Relaxed point defects in GeZn6Li5Ba5Tl2K5F36 (Cm)

Each is one defect in a periodic cell, named by the atoms that it adds and removes. Nearby atoms may have rearranged, and its site needn't be the most stable one. Unless it was free, the lattice is the bulk crystal's, which may come from another functional.

One Zn vacancy (Ba10F72Ge2K10Li10Tl4Zn11), relaxed in r2SCAN:
119
Lattice="-10.0109 0 -0.0026 5.0054 -8.7041 0.0013 3.2722 0 18.701" pbc="T T T"
Zn -0.014 -5.796 0.007
Zn -5.02 -2.908 0.006
Ge -0.064 0 0.034
F -1.699 -5.881 1.14
F -6.705 -2.823 1.139
F -4.233 -7.36 1.234
F 0.829 -7.214 1.164
Ba 3.249 -5.662 1.233
F -4.247 -4.395 1.15
F 0.759 -4.309 1.152
Ba -1.756 -3.042 1.232
F -4.177 -1.49 1.163
F 0.773 -1.344 1.235
Ba -6.605 0 1.323
F -1.578 0 1.3
Li -3.394 -5.839 2.403
Li 1.611 -2.865 2.404
Li -3.331 0 2.425
F 2.468 -7.16 3.43
F -2.538 -1.544 3.429
F -2.503 -7.272 3.509
F -5.062 -5.756 3.486
F -2.543 -4.414 3.504
F 2.462 -4.29 3.506
F -0.056 -2.948 3.487
F -7.508 -1.432 3.508
F -5.033 0 3.478
K -0.025 -5.813 3.583
K -5.031 -2.891 3.582
K -0.05 0 3.706
Zn 3.241 -5.754 4.675
Zn -1.764 -2.95 4.674
Zn -6.597 0 4.719
Tl -3.123 0 5.698
F 4.139 -7.093 5.792
Ba -3.447 -5.897 5.84
F -0.904 -4.374 5.842
F -5.91 -4.33 5.841
Ba 1.558 -2.807 5.842
F -0.867 -1.611 5.791
F -8.268 0 5.786
F -0.935 -7.172 5.872
F 1.599 -5.628 5.855
F -3.407 -3.076 5.854
F -5.941 -1.532 5.871
Li -0.073 -5.713 6.88
Li -5.078 -2.991 6.879
K 3.362 -5.788 8.049
K -1.643 -2.916 8.047
Tl -6.886 0 8.03
F -4.175 -7.135 8.294
F -1.662 -5.726 8.268
F 0.805 -4.426 8.252
F -4.2 -4.279 8.251
F -6.668 -2.978 8.266
F 0.83 -1.569 8.296
F 0.939 -7.388 8.457
F -4.066 -1.316 8.456
F -1.85 0 8.48
Zn -3.353 -5.729 9.387
Zn 1.653 -2.975 9.388
Ge -3.35 0 9.439
F 2.385 -7.429 10.517
F -2.62 -1.275 10.516
F -4.812 0 10.506
Ba 0.191 0 10.47
F -2.511 -7.171 10.608
F 4.955 -5.791 10.557
Ba -0.131 -5.657 10.569
F 2.435 -4.431 10.555
F -2.57 -4.273 10.554
Ba -5.136 -3.047 10.568
F -0.05 -2.913 10.556
F 2.494 -1.533 10.61
Li 3.332 -5.784 11.782
Li -1.674 -2.92 11.781
Li -6.736 0 11.897
F 4.12 -7.282 12.794
F -0.792 -7.223 12.781
F 1.623 -5.839 12.849
F -0.88 -4.361 12.849
F -3.382 -2.865 12.847
F -5.798 -1.481 12.78
F -0.885 -1.422 12.793
F 1.598 0 12.804
K -3.368 -5.828 12.932
F 4.126 -4.343 12.85
K 1.638 -2.876 12.933
K -3.409 0 12.949
Zn -0.055 -5.847 14.029
Zn -5.06 -2.857 14.027
Zn -0.031 0 13.977
F 5.673 -7.207 15.138
F 0.791 -4.377 15.115
F -4.214 -4.327 15.114
F 0.668 -1.497 15.137
F -1.761 0 15.081
F 0.891 -7.215 15.226
F -1.687 -5.716 15.182
Ba 3.335 -5.717 15.183
Ba -1.67 -2.987 15.182
F 3.319 -2.988 15.183
F -4.114 -1.489 15.225
Tl -6.92 0 15.339
Zn -3.321 0 16.342
Li -3.438 -5.662 16.415
Li 1.567 -3.042 16.417
F 2.612 -7.287 17.456
K -0.148 -5.817 17.544
F 4.856 -5.623 17.496
F 2.304 -4.574 17.459
F -2.702 -4.13 17.457
F -0.149 -3.082 17.495
K -5.154 -2.887 17.542
F -2.393 -1.417 17.455
Tl 0.08 0 17.532
F -2.706 -6.762 17.732
F 2.299 -1.942 17.734
F -4.661 0 17.731
